Relaxed structures: Fm-3m LiCl(100) on P43212 ZnP2(001)

10 cells of LiCl(100) on 5 of ZnP2(001), with [021] along [120]; the film is strained by −0.9% and −0.9% in the plane and +0.8% along its normal. The learned potential PET-MAD placed the film on the substrate, for up to three pairs of terminations. DFT then relaxed up to 6 Å on each side of the interface, with the rest of the substrate held and the rest of the film rigid, and the same atoms of each slab alone.

The interface (80 Cl, 80 Li, 80 P and 40 Zn atoms), relaxed in r2SCAN+rVV10:
280
Lattice="5.0366 10.0732 0 -10.0732 5.0366 0 0 0 50.4" pbc="T T F"
P -1.407 1.012 6.565
P -6.443 6.048 6.565
P -1.407 6.048 6.565
P -6.443 11.085 6.565
P -1.407 11.085 6.565
Zn -8.041 4.403 6.973
Zn -3.005 4.403 6.973
Zn 2.032 4.403 6.973
Zn -3.005 9.44 6.973
Zn 2.032 9.44 6.973
P -2.405 2.392 7.915
P -7.441 7.429 7.915
P -2.405 7.429 7.915
P 2.632 7.429 7.915
P -2.405 12.465 7.915
P -10.039 5.072 7.96
P -5.003 5.072 7.96
P 0.034 5.072 7.96
P -5.003 10.109 7.96
P 0.034 10.109 7.96
P -9.102 6.626 9.158
P -4.066 6.626 9.158
P 0.971 6.626 9.158
P -4.066 11.663 9.158
P 0.971 11.663 9.158
Zn -5.735 3.268 9.305
Zn -0.698 3.268 9.305
Zn -5.735 8.305 9.305
Zn -0.698 8.305 9.305
Zn -5.735 13.341 9.305
Zn -8.33 5.718 11.157
Zn -3.293 5.718 11.157
Zn 1.743 5.718 11.157
Zn -3.293 10.755 11.157
Zn 1.743 10.755 11.157
P -6.642 4.037 11.311
P -1.606 4.037 11.311
P -6.642 9.074 11.311
P -1.606 9.074 11.311
P 3.431 9.074 11.311
P -2.477 2.422 12.54
P -5.078 4.94 12.505
P -0.042 4.94 12.505
P -7.513 7.459 12.54
P -2.477 7.459 12.54
P 2.56 7.459 12.54
P -5.078 9.977 12.505
P -0.042 9.977 12.505
P -2.477 12.495 12.54
P -5.078 15.014 12.505
P -0.913 1.519 13.734
P -5.949 6.556 13.734
P -0.913 6.556 13.734
P -5.949 11.592 13.734
P -0.913 11.592 13.734
Zn -4.262 3.2 13.888
Zn 0.775 3.2 13.888
Zn -4.262 8.236 13.888
Zn 0.775 8.236 13.888
Zn -4.262 13.273 13.888
Zn -6.873 5.811 15.749
Zn -1.837 5.811 15.749
Zn -6.873 10.848 15.749
Zn -1.837 10.848 15.749
Zn 3.2 10.848 15.749
P -3.518 4.124 15.903
P 1.519 4.124 15.903
P -3.518 9.16 15.903
P 1.519 9.161 15.903
P -3.518 14.197 15.903
P -2.615 2.56 17.097
P -5.133 4.995 17.132
P -0.096 4.995 17.132
P -7.651 7.597 17.097
P -2.615 7.597 17.097
P 2.422 7.597 17.097
P -5.133 10.032 17.132
P -0.096 10.032 17.132
P 4.94 10.032 17.132
P -2.615 12.633 17.097
P -6.04 3.431 18.344
P -0.991 3.429 18.338
P -6.04 8.468 18.34
P -1.004 8.469 18.337
P 4.048 8.457 18.319
Zn 0.692 1.732 18.486
Zn -4.354 6.778 18.484
Zn 0.676 6.773 18.486
Zn -4.342 11.814 18.487
Zn 0.674 11.827 18.455
Zn -1.727 4.361 20.349
Zn -1.757 9.407 20.338
Zn 3.288 9.386 20.298
Zn -6.768 4.305 20.404
Zn -6.816 9.382 20.354
P 1.617 11.07 20.433
P -8.464 5.996 20.496
P -3.427 6.034 20.504
P 1.545 6.005 20.519
P -3.441 11.094 20.526
P 0.074 10.146 21.639
P -2.564 2.606 21.684
P -10.025 5.052 21.667
P -4.941 5.062 21.721
P -7.671 7.655 21.749
P -2.58 7.684 21.741
P 2.428 7.674 21.672
P -5.004 10.142 21.693
P 0.021 5.074 21.769
P -2.588 12.679 21.849
Zn -5.646 7.072 22.687
Zn -5.758 12.061 22.828
Zn -0.705 1.865 22.881
Zn -0.64 7.059 22.857
Zn -0.586 12.005 22.889
P -3.941 3.571 23.027
P -3.994 8.697 23.034
P 1.038 8.682 22.972
P 0.981 3.548 23.084
P -4.069 13.681 23.062
Cl -1.415 0.819 25.19
Li 1.651 9.281 25.414
Cl 3.133 7.111 25.495
Cl -0.126 11.223 25.489
Li -3.1 2.849 25.622
Cl -0.662 7.54 25.703
Li -4.85 13.749 25.664
Cl -1.044 4.182 25.939
Li 1.043 5.582 25.89
Li -2.122 9.609 25.889
Cl -3.513 11.664 25.93
Li 0.561 2.252 25.962
Cl -8.029 5.256 26.016
Cl -4.63 4.729 26.079
Li -2.6 6.132 26.142
Cl -7.471 8.694 26.094
Li -5.494 10.162 26.112
Li -1.578 13.275 26.07
Cl -4.073 8.125 26.233
Li -6.066 6.701 26.273
Cl 1.527 9.204 28.244
Cl -3.056 2.578 28.414
Li -1.04 4.138 28.422
Cl 1.017 5.717 28.448
Li -0.498 7.677 28.427
Li -3.541 11.714 28.428
Cl -5.097 13.758 28.402
Cl 0.437 2.143 28.495
Li -4.548 4.632 28.517
Li -8.108 5.173 28.47
Li 3.016 7.216 28.457
Li -7.567 8.707 28.519
Cl -1.959 9.687 28.476
Li 0.004 11.18 28.475
Cl -1.533 13.18 28.515
Cl -2.502 6.138 28.581
Li -4.024 8.179 28.589
Cl -5.55 10.261 28.559
Li 3.494 10.706 28.571
Cl -6.083 6.663 28.651
Li 0.487 2.133 31.056
Li -3.039 2.637 31.056
Cl -1.024 4.148 31.056
Cl -4.55 4.651 31.056
Cl -8.075 5.155 31.056
Li 0.991 5.659 31.056
Li -2.535 6.162 31.056
Li -6.06 6.666 31.056
Cl 3.005 7.17 31.056
Cl -0.52 7.673 31.056
Cl -4.046 8.177 31.056
Cl -7.571 8.681 31.056
Li 1.494 9.184 31.056
Li -2.031 9.688 31.056
Li -5.557 10.192 31.056
Cl 3.509 10.695 31.056
Cl -0.017 11.199 31.056
Cl -3.542 11.703 31.056
Li -1.528 13.214 31.056
Li -5.053 13.717 31.056
Cl 0.487 2.133 33.618
Cl -3.039 2.637 33.618
Li -1.024 4.148 33.618
Li -4.55 4.651 33.618
Li -8.075 5.155 33.618
Cl 0.991 5.659 33.618
Cl -2.535 6.162 33.618
Cl -6.06 6.666 33.618
Li 3.005 7.17 33.618
Li -0.52 7.673 33.618
Li -4.046 8.177 33.618
Li -7.571 8.681 33.618
Cl 1.494 9.184 33.618
Cl -2.031 9.688 33.618
Cl -5.557 10.192 33.618
Li 3.509 10.695 33.618
Li -0.017 11.199 33.618
Li -3.542 11.703 33.618
Cl -1.528 13.214 33.618
Cl -5.053 13.717 33.618
Li 0.487 2.133 36.181
Li -3.039 2.637 36.181
Cl -1.024 4.148 36.181
Cl -4.55 4.651 36.181
Cl -8.075 5.155 36.181
Li 0.991 5.659 36.181
Li -2.535 6.162 36.181
Li -6.06 6.666 36.181
Cl 3.005 7.17 36.181
Cl -0.52 7.673 36.181
Cl -4.046 8.177 36.181
Cl -7.571 8.681 36.181
Li 1.494 9.184 36.181
Li -2.031 9.688 36.181
Li -5.557 10.192 36.181
Cl 3.509 10.695 36.181
Cl -0.017 11.199 36.181
Cl -3.542 11.703 36.181
Li -1.528 13.214 36.181
Li -5.053 13.717 36.181
Cl 0.487 2.133 38.743
Cl -3.039 2.637 38.743
Li -1.024 4.148 38.743
Li -4.55 4.651 38.743
Li -8.075 5.155 38.743
Cl 0.991 5.659 38.743
Cl -2.535 6.162 38.743
Cl -6.06 6.666 38.743
Li 3.005 7.17 38.743
Li -0.52 7.673 38.743
Li -4.046 8.177 38.743
Li -7.571 8.681 38.743
Cl 1.494 9.184 38.743
Cl -2.031 9.688 38.743
Cl -5.557 10.192 38.743
Li 3.509 10.695 38.743
Li -0.017 11.199 38.743
Li -3.542 11.703 38.743
Cl -1.528 13.214 38.743
Cl -5.053 13.717 38.743
Li 0.495 2.139 41.344
Li -3.031 2.643 41.344
Cl -1.024 4.146 41.277
Cl -4.55 4.65 41.277
Cl -8.075 5.154 41.277
Li 0.999 5.665 41.344
Li -2.527 6.169 41.344
Li -6.053 6.672 41.344
Cl 3.005 7.168 41.277
Cl -0.52 7.672 41.277
Cl -4.046 8.175 41.277
Cl -7.572 8.679 41.277
Li 1.502 9.191 41.344
Li -2.023 9.694 41.344
Li -5.549 10.198 41.344
Cl 3.509 10.694 41.277
Cl -0.017 11.197 41.277
Cl -3.542 11.701 41.277
Li -1.52 13.22 41.344
Li -5.045 13.724 41.344
Li -1.021 4.152 43.717
Li -4.547 4.655 43.717
Li -8.072 5.159 43.717
Li 3.008 7.174 43.717
Li -0.518 7.677 43.717
Li -4.043 8.181 43.717
Li -7.569 8.684 43.717
Li 3.512 10.699 43.717
Li -0.014 11.203 43.717
Li -3.539 11.706 43.717
Cl 0.49 2.132 43.896
Cl -3.036 2.635 43.896
Cl 0.993 5.657 43.896
Cl -2.532 6.161 43.896
Cl -6.058 6.665 43.896
Cl 1.497 9.183 43.896
Cl -2.029 9.687 43.896
Cl -5.554 10.19 43.896
Cl -1.525 13.212 43.896
Cl -5.051 13.716 43.896

The strained slab of Fm-3m LiCl(100) alone (80 Cl and 80 Li atoms), relaxed in r2SCAN+rVV10:
160
Lattice="5.0366 10.0732 0 -10.0732 5.0366 0 0 0 32" pbc="T T F"
Cl -1.022 4.124 7.002
Cl -4.548 4.628 7.004
Cl -8.077 5.127 7.002
Cl 3.004 7.143 7.002
Cl -0.519 7.653 7.002
Cl -4.045 8.151 7.005
Cl -7.567 8.65 7.006
Cl 3.51 10.669 7.003
Cl -0.016 11.176 7.005
Cl -3.542 11.676 7.001
Li 0.485 2.11 7.191
Li -3.037 2.62 7.191
Li 0.989 5.644 7.19
Li -2.537 6.145 7.192
Li -6.066 6.653 7.192
Li 1.495 9.165 7.189
Li -2.037 9.672 7.192
Li -5.56 10.171 7.192
Li -1.525 13.198 7.191
Li -5.056 13.697 7.19
Li -1.026 4.126 9.545
Li -4.551 4.632 9.542
Li -8.076 5.133 9.546
Li 3.003 7.149 9.542
Li -0.522 7.653 9.541
Li -4.048 8.154 9.546
Li -7.572 8.661 9.542
Li 3.51 10.675 9.542
Li -0.017 11.177 9.541
Li -3.542 11.681 9.537
Cl 0.488 2.108 9.622
Cl -3.04 2.611 9.622
Cl 0.989 5.633 9.621
Cl -2.534 6.137 9.623
Cl -6.062 6.641 9.625
Cl 1.493 9.159 9.623
Cl -2.032 9.663 9.623
Cl -5.556 10.166 9.623
Cl -1.529 13.19 9.623
Cl -5.054 13.692 9.623
Li 0.486 2.109 12.159
Li -3.04 2.613 12.159
Cl -1.025 4.124 12.159
Cl -4.551 4.628 12.159
Cl -8.076 5.131 12.159
Li 0.99 5.635 12.159
Li -2.536 6.139 12.159
Li -6.061 6.642 12.159
Cl 3.004 7.146 12.159
Cl -0.521 7.65 12.159
Cl -4.047 8.153 12.159
Cl -7.572 8.657 12.159
Li 1.493 9.161 12.159
Li -2.032 9.664 12.159
Li -5.558 10.168 12.159
Cl 3.508 10.672 12.159
Cl -0.018 11.175 12.159
Cl -3.543 11.679 12.159
Li -1.529 13.19 12.159
Li -5.054 13.694 12.159
Cl 0.486 2.109 14.722
Cl -3.04 2.613 14.722
Li -1.025 4.124 14.722
Li -4.551 4.628 14.722
Li -8.076 5.131 14.722
Cl 0.99 5.635 14.722
Cl -2.536 6.139 14.722
Cl -6.061 6.642 14.722
Li 3.004 7.146 14.722
Li -0.521 7.65 14.722
Li -4.047 8.153 14.722
Li -7.572 8.657 14.722
Cl 1.493 9.161 14.722
Cl -2.032 9.664 14.722
Cl -5.558 10.168 14.722
Li 3.508 10.672 14.722
Li -0.018 11.175 14.722
Li -3.543 11.679 14.722
Cl -1.529 13.19 14.722
Cl -5.054 13.694 14.722
Li 0.486 2.109 17.284
Li -3.04 2.613 17.284
Cl -1.025 4.124 17.284
Cl -4.551 4.628 17.284
Cl -8.076 5.131 17.284
Li 0.99 5.635 17.284
Li -2.536 6.139 17.284
Li -6.061 6.642 17.284
Cl 3.004 7.146 17.284
Cl -0.521 7.65 17.284
Cl -4.047 8.153 17.284
Cl -7.572 8.657 17.284
Li 1.493 9.161 17.284
Li -2.032 9.664 17.284
Li -5.558 10.168 17.284
Cl 3.508 10.672 17.284
Cl -0.018 11.175 17.284
Cl -3.543 11.679 17.284
Li -1.529 13.19 17.284
Li -5.054 13.694 17.284
Cl 0.486 2.109 19.846
Cl -3.04 2.613 19.846
Li -1.025 4.124 19.846
Li -4.551 4.628 19.846
Li -8.076 5.131 19.846
Cl 0.99 5.635 19.846
Cl -2.536 6.139 19.846
Cl -6.061 6.642 19.846
Li 3.004 7.146 19.846
Li -0.521 7.65 19.846
Li -4.047 8.153 19.846
Li -7.572 8.657 19.846
Cl 1.493 9.161 19.846
Cl -2.032 9.664 19.846
Cl -5.558 10.168 19.846
Li 3.508 10.672 19.846
Li -0.018 11.175 19.846
Li -3.543 11.679 19.846
Cl -1.529 13.19 19.846
Cl -5.054 13.694 19.846
Li 0.494 2.116 22.447
Li -3.032 2.619 22.447
Cl -1.025 4.122 22.38
Cl -4.551 4.626 22.38
Cl -8.076 5.13 22.38
Li 0.998 5.641 22.447
Li -2.528 6.145 22.447
Li -6.054 6.649 22.447
Cl 3.004 7.144 22.38
Cl -0.521 7.648 22.38
Cl -4.047 8.152 22.38
Cl -7.573 8.655 22.38
Li 1.501 9.167 22.447
Li -2.024 9.671 22.447
Li -5.55 10.174 22.447
Cl 3.508 10.67 22.38
Cl -0.018 11.174 22.38
Cl -3.543 11.677 22.38
Li -1.521 13.196 22.447
Li -5.046 13.7 22.447
Li -1.022 4.128 24.821
Li -4.548 4.631 24.821
Li -8.073 5.135 24.821
Li 3.007 7.15 24.821
Li -0.519 7.653 24.821
Li -4.044 8.157 24.821
Li -7.57 8.661 24.821
Li 3.511 10.675 24.821
Li -0.015 11.179 24.821
Li -3.541 11.683 24.821
Cl 0.489 2.108 24.999
Cl -3.037 2.612 24.999
Cl 0.992 5.634 24.999
Cl -2.533 6.137 24.999
Cl -6.059 6.641 24.999
Cl 1.496 9.159 24.999
Cl -2.03 9.663 24.999
Cl -5.555 10.166 24.999
Cl -1.526 13.188 24.999
Cl -5.052 13.692 24.999
